Relaxed structures: Fm-3m Th(111) on Pm-3m ThTe(110)

13 cells of Th(111) on 7 of ThTe(110), with [2-31] along [1-1-2]; the film is strained by +3.2% and +0.2% in the plane and +1.2% along its normal. The learned potential PET-MAD placed the film on the substrate, for up to three pairs of terminations. DFT then relaxed up to 6 Å on each side of the interface, with the rest of the substrate held and the rest of the film rigid, and the same atoms of each slab alone.

The interface (Te35Th87), relaxed in r2SCAN+rVV10:
122
Lattice="-7.704 5.4475 0 -11.5559 -10.895 0 0 0 35.84" pbc="T T F"
Te -13.492 -8.165 6.791
Te -9.64 -8.165 6.791
Te -13.492 -2.717 6.791
Te -9.64 -2.717 6.791
Te -5.788 -2.717 6.791
Te -9.64 2.73 6.791
Te -5.788 2.73 6.791
Th -15.422 -5.44 7.129
Th -11.57 -5.439 7.129
Th -7.718 -5.439 7.129
Th -11.57 0.008 7.129
Th -7.718 0.008 7.129
Th -3.866 0.008 7.129
Th -0.014 0.008 7.129
Th -11.561 -8.168 9.608
Th -15.413 -2.721 9.608
Th -11.561 -2.721 9.608
Th -7.709 -2.72 9.608
Th -3.857 -2.721 9.608
Th -7.709 2.727 9.608
Th -3.857 2.727 9.608
Te -17.34 -5.446 9.665
Te -13.488 -5.446 9.665
Te -9.636 -5.446 9.665
Te -5.784 -5.446 9.665
Te -9.636 0.001 9.665
Te -5.784 0.001 9.665
Te -1.932 0.001 9.665
Te -13.482 -8.171 12.344
Te -9.63 -8.171 12.344
Th -15.408 -5.447 12.344
Th -11.556 -5.447 12.344
Th -7.704 -5.447 12.344
Te -13.482 -2.724 12.344
Te -9.63 -2.724 12.344
Te -5.778 -2.724 12.344
Th -11.556 0 12.344
Th -7.704 0 12.344
Th -3.852 0 12.344
Th 0 0 12.344
Te -9.63 2.724 12.344
Te -5.778 2.724 12.344
Te -17.334 -5.45 15.014
Te -13.485 -5.438 15.014
Te -9.638 -5.435 15.018
Te -5.785 -5.442 15.023
Te -9.633 -0.003 15.027
Te -5.777 -0.01 15.026
Te -1.922 -0.011 15.02
Th -11.554 -8.167 15.066
Th -15.414 -2.709 15.082
Th -11.565 -2.714 15.104
Th -7.708 -2.722 15.122
Th -3.845 -2.729 15.123
Th -7.694 2.712 15.105
Th -3.847 2.711 15.074
Th -15.41 -5.465 17.73
Th -11.556 -10.865 17.758
Te -13.469 -8.165 17.753
Te -9.642 -8.198 17.759
Th -11.572 -5.481 17.775
Th -7.747 -5.472 17.786
Te -13.525 -2.761 17.819
Te -9.664 -2.735 17.846
Te -5.764 -2.735 17.843
Th -11.577 -0.009 17.765
Th -7.684 0.004 17.768
Th -3.823 0.026 17.787
Te -5.738 2.748 17.811
Te -9.577 2.727 17.855
Th -15.683 -2.257 20.635
Th -3.616 2.361 20.648
Th -11.565 -8.131 20.653
Th -17.268 -5.577 20.714
Th -13.659 -5.03 20.7
Th -12.159 -1.798 20.69
Th -7.185 1.937 20.681
Th -10.089 -4.707 20.769
Th -6.484 -4.366 20.779
Th -8.736 -1.323 20.78
Th -5.238 -0.975 20.8
Th -1.647 -0.634 20.787
Th -10.684 1.507 20.754
Th -15.573 -4.266 23.525
Th -12.011 -3.837 23.544
Th -8.45 -3.419 23.546
Th -11.437 -10.113 23.56
Th -13.532 -7.198 23.561
Th -9.968 -6.809 23.611
Th -4.919 -3.002 23.589
Th -14.123 -0.952 23.635
Th -3.447 0.379 23.615
Th -9.088 2.868 23.598
Th -5.543 3.284 23.572
Th -10.574 -0.496 23.662
Th -7.011 -0.051 23.661
Th -13.358 -9.309 26.421
Th -9.803 -8.89 26.421
Th -15.432 -6.376 26.421
Th -11.877 -5.957 26.421
Th -8.321 -5.538 26.421
Th -13.951 -3.024 26.421
Th -10.395 -2.605 26.421
Th -6.84 -2.186 26.421
Th -3.284 -1.766 26.421
Th -12.469 0.329 26.421
Th -8.914 0.748 26.421
Th -5.358 1.167 26.421
Th -7.432 4.1 26.421
Th -11.74 -8.009 29.181
Th -8.185 -7.591 29.181
Th -17.37 -5.495 29.181
Th -13.814 -5.076 29.181
Th -10.259 -4.657 29.181
Th -6.703 -4.238 29.181
Th -12.333 -1.724 29.181
Th -8.777 -1.305 29.181
Th -5.221 -0.886 29.181
Th -1.666 -0.467 29.181
Th -10.851 1.628 29.181
Th -7.296 2.047 29.181
Th -3.74 2.466 29.181

The strained slab of Fm-3m Th(111) alone (Th52), relaxed in r2SCAN+rVV10:
52
Lattice="-7.704 5.4475 0 -11.5559 -10.895 0 0 0 21.6" pbc="T T F"
Th -11.735 -8.078 6.588
Th -8.181 -7.662 6.588
Th -17.364 -5.564 6.588
Th -13.809 -5.145 6.586
Th -10.253 -4.728 6.588
Th -6.693 -4.304 6.59
Th -12.332 -1.798 6.588
Th -8.774 -1.372 6.588
Th -5.22 -0.954 6.588
Th -1.663 -0.536 6.588
Th -10.844 1.565 6.588
Th -7.291 1.981 6.587
Th -3.734 2.398 6.588
Th -11.575 -10.15 9.411
Th -13.649 -7.217 9.412
Th -10.093 -6.799 9.414
Th -15.722 -4.285 9.413
Th -12.167 -3.866 9.413
Th -8.611 -3.446 9.41
Th -5.055 -3.026 9.414
Th -14.243 -0.931 9.412
Th -10.687 -0.512 9.409
Th -7.13 -0.093 9.413
Th -3.575 0.325 9.412
Th -9.204 2.84 9.414
Th -5.649 3.259 9.411
Th -13.501 -9.293 12.246
Th -9.945 -8.874 12.246
Th -15.575 -6.36 12.246
Th -12.019 -5.941 12.246
Th -8.464 -5.521 12.246
Th -14.094 -3.007 12.246
Th -10.538 -2.588 12.246
Th -6.982 -2.169 12.246
Th -3.426 -1.75 12.246
Th -12.612 0.345 12.246
Th -9.056 0.764 12.246
Th -5.501 1.183 12.246
Th -7.575 4.116 12.246
Th -11.883 -7.993 15.006
Th -8.327 -7.574 15.006
Th -17.513 -5.479 15.006
Th -13.957 -5.06 15.006
Th -10.401 -4.641 15.006
Th -6.846 -4.222 15.006
Th -12.476 -1.708 15.006
Th -8.92 -1.289 15.006
Th -5.364 -0.87 15.006
Th -1.809 -0.451 15.006
Th -10.994 1.645 15.006
Th -7.438 2.064 15.006
Th -3.883 2.483 15.006
